Relaxed structures from a DFT study of XeF2 adsorbed on Si(100)-(2×1), with one H on each dimer atom

They can include metastable forms and reference structures, such as a clean host or a free molecule. Learned potentials proposed many of the starting structures, and made any amorphous part.

A slab (F2H24Si56Xe), relaxed in r2SCAN+rVV10 with the first 32 atoms held:
83
Lattice="10.8715 0 0 0 10.8715 0 0 0 31" pbc="T T F"
H 0.806 0.806 5.006
H 6.239 0.804 5
H 1.912 1.912 5.006
H 7.35 1.914 5
H 3.524 3.524 5.006
H 8.957 3.522 5
H 4.63 4.63 5.006
H 10.068 4.632 5
H 0.804 6.239 5
H 6.242 6.242 5.006
H 7.348 7.348 5.006
H 1.914 7.35 5
H 3.522 8.957 5
H 8.959 8.959 5.006
H 4.632 10.068 5
H 10.066 10.066 5.006
Si 0 0 5.928
Si 5.436 0 5.928
Si 2.718 2.718 5.928
Si 8.154 2.718 5.928
Si 0 5.436 5.928
Si 5.436 5.436 5.928
Si 2.718 8.154 5.928
Si 8.154 8.154 5.928
Si 4.077 1.359 7.287
Si 9.513 1.359 7.287
Si 1.359 4.077 7.287
Si 6.795 4.077 7.287
Si 4.077 6.795 7.287
Si 9.513 6.795 7.287
Si 1.359 9.513 7.287
Si 6.795 9.513 7.287
Si 8.131 0.024 8.644
Si 5.46 2.695 8.643
Si 10.848 2.741 8.644
Si 8.177 5.412 8.643
Si 2.695 5.46 8.643
Si 0.024 8.131 8.644
Si 5.412 8.177 8.643
Si 2.741 10.848 8.644
Si 1.358 1.358 9.918
Si 4.078 4.079 9.915
Si 6.793 6.794 9.915
Si 9.514 9.514 9.918
Si 6.796 1.36 10.085
Si 9.512 4.076 10.085
Si 1.36 6.796 10.085
Si 4.076 9.512 10.085
Si 0 0 11.237
Si 2.719 2.72 11.229
Si 5.436 5.436 11.234
Si 8.152 8.152 11.229
Si 5.436 0 11.484
Si 8.153 2.719 11.488
Si 0 5.436 11.483
Si 2.718 8.154 11.488
Si 9.589 1.283 12.73
Si 4.003 1.44 12.721
Si 1.44 4.003 12.721
Si 6.717 4.155 12.728
Si 4.154 6.718 12.728
Si 9.432 6.869 12.721
Si 6.869 9.432 12.721
Si 1.283 9.589 12.731
Si 2.216 0.512 13.94
Si 0.511 2.216 13.94
Si 4.929 3.226 13.947
Si 3.226 4.929 13.947
Si 7.646 5.943 13.947
Si 5.943 7.646 13.947
Si 10.36 8.656 13.94
Si 8.656 10.361 13.94
H 2.603 0.138 15.334
H 0.136 2.603 15.334
H 5.306 2.843 15.339
H 2.843 5.306 15.34
H 8.029 5.566 15.339
H 5.566 8.029 15.339
H 10.734 8.269 15.334
H 8.27 10.736 15.334
F 1.412 9.458 17.402
Xe 0.002 10.87 17.424
F 9.464 1.411 17.452

A slab (F2H24Si56Xe), relaxed in r2SCAN+rVV10 with the first 32 atoms held:
83
Lattice="10.8715 0 0 0 10.8715 0 0 0 31" pbc="T T F"
H 0.806 0.806 5.006
H 6.239 0.804 5
H 1.912 1.912 5.006
H 7.35 1.914 5
H 3.524 3.524 5.006
H 8.957 3.522 5
H 4.63 4.63 5.006
H 10.068 4.632 5
H 0.804 6.239 5
H 6.242 6.242 5.006
H 7.348 7.348 5.006
H 1.914 7.35 5
H 3.522 8.957 5
H 8.959 8.959 5.006
H 4.632 10.068 5
H 10.066 10.066 5.006
Si 0 0 5.928
Si 5.436 0 5.928
Si 2.718 2.718 5.928
Si 8.154 2.718 5.928
Si 0 5.436 5.928
Si 5.436 5.436 5.928
Si 2.718 8.154 5.928
Si 8.154 8.154 5.928
Si 4.077 1.359 7.287
Si 9.513 1.359 7.287
Si 1.359 4.077 7.287
Si 6.795 4.077 7.287
Si 4.077 6.795 7.287
Si 9.513 6.795 7.287
Si 1.359 9.513 7.287
Si 6.795 9.513 7.287
Si 8.131 0.022 8.642
Si 5.461 2.692 8.646
Si 10.868 2.734 8.643
Si 8.158 5.42 8.644
Si 2.692 5.461 8.646
Si 0.022 8.131 8.642
Si 5.42 8.159 8.643
Si 2.734 10.868 8.644
Si 4.076 4.076 9.917
Si 9.512 9.512 9.916
Si 1.386 1.386 9.963
Si 9.514 4.077 10.039
Si 6.769 6.769 9.962
Si 4.077 9.514 10.039
Si 6.798 1.356 10.085
Si 1.356 6.798 10.085
Si 0.004 0.004 11.23
Si 8.149 8.149 11.233
Si 2.76 2.76 11.302
Si 5.394 5.394 11.297
Si 8.187 2.725 11.45
Si 10.841 5.428 11.454
Si 2.725 8.186 11.45
Si 5.428 10.841 11.454
Si 9.594 1.284 12.717
Si 4.022 1.39 12.736
Si 1.391 4.022 12.737
Si 6.765 4.131 12.728
Si 4.131 6.765 12.729
Si 9.432 6.869 12.721
Si 6.869 9.432 12.721
Si 1.284 9.594 12.717
Si 10.363 8.664 13.93
Si 8.664 10.363 13.93
Si 2.207 0.499 13.959
Si 0.499 2.207 13.959
Si 5.612 2.547 14.023
Si 2.544 5.615 14.023
Si 7.652 5.944 13.957
Si 5.944 7.651 13.957
H 6.623 1.533 14.442
H 1.528 6.629 14.431
H 2.575 0.1 15.348
H 0.1 2.574 15.348
H 10.726 8.304 15.331
H 8.303 10.727 15.331
F 5.021 3.155 15.383
F 3.143 5.034 15.391
H 8.035 5.576 15.351
H 5.577 8.035 15.351
Xe 2.542 2.541 17.891
